Relaxed structures from a DFT study of Si3Ge (P-4m2) with C on 4.17% of the Si sites (1.5×10²¹ cm⁻³); ordered alloy, periodic array of neutral dopants, site beside 4 Si, at the undoped r2SCAN lattice

They can include metastable forms, forms that only their symmetry keeps from distorting, and reference structures, such as a clean host or a free molecule. Many lattices were held, and may come from another functional.

A doped cell (Ge8Si23C), relaxed in r2SCAN on the undoped crystal's lattice:
{"group": "I-42m", "cell": {"a": 10.99, "c": 10.985}, "sites": [["C", "2b", 0, 0, 0.5], ["Ge", "16j", 0.0008, 0.2443, 0.2555], ["Si", "2a", 0, 0, 0], ["Si", "4c", 0, 0.5, 0], ["Si", "8i", 0.1075, 0.1075, 0.6052], ["Si", "8i", 0.128, 0.128, 0.1222], ["Si", "8i", 0.2443, 0.2443, 0.4986], ["Si", "16j", 0.125, 0.3722, 0.8748]]}

A doped cell (Ge8Si23C), relaxed in r2SCAN on the undoped crystal's lattice:
{"group": "Fmm2", "cell": {"a": 15.542, "b": 15.542, "c": 10.985}, "sites": [["C", "4a", 0, 0, 0.7438], ["Ge", "8d", 0.1103, 0, 0.8589], ["Ge", "8d", 0.1276, 0, 0.3748], ["Ge", "16e", 0.1235, 0.2482, 0.3778], ["Si", "4a", 0, 0, 0.2472], ["Si", "8b", 0.25, 0.25, 0.2476], ["Si", "8c", 0, 0.107, 0.6417], ["Si", "8c", 0, 0.128, 0.125], ["Si", "8c", 0, 0.2439, 0.748], ["Si", "8d", 0.2458, 0, 0.7455], ["Si", "16e", 0.122, 0.1233, 0.9976], ["Si", "16e", 0.1227, 0.1216, 0.5082], ["Si", "16e", 0.2487, 0.1238, 0.1222]]}
